Relaxed crystal structures

RhSiS (P21/c), relaxed in r2SCAN:
{"group": "P2_1/c", "cell": {"a": 5.788, "b": 5.866, "c": 5.851, "beta": 109.77}, "sites": [["Rh", "4e", 0.2745, -0.0045, 0.2991], ["S", "4e", 0.3351, 0.3804, 0.1971], ["Si", "4e", 0.1444, 0.6237, 0.3789]]}

RhSiS (P21/c), relaxed in r2SCAN:
{"group": "P2_1/c", "cell": {"a": 5.884, "b": 5.881, "c": 5.932, "beta": 112.7}, "sites": [["Rh", "4e", 0.2724, 0.0045, 0.2889], ["Si", "4e", 0.3407, 0.3708, 0.1837], ["S", "4e", 0.1632, 0.6121, 0.3584]]}

RhIrS3 (R-3), relaxed in r2SCAN:
{"group": "R-3", "cell": {"a": 5.993, "c": 15.798}, "sites": [["Rh", "6c", 0, 0, 0.3511], ["Ir", "6c", 0, 0, 0.1495], ["S", "18f", 0.2996, 0.002, 0.2497]]}
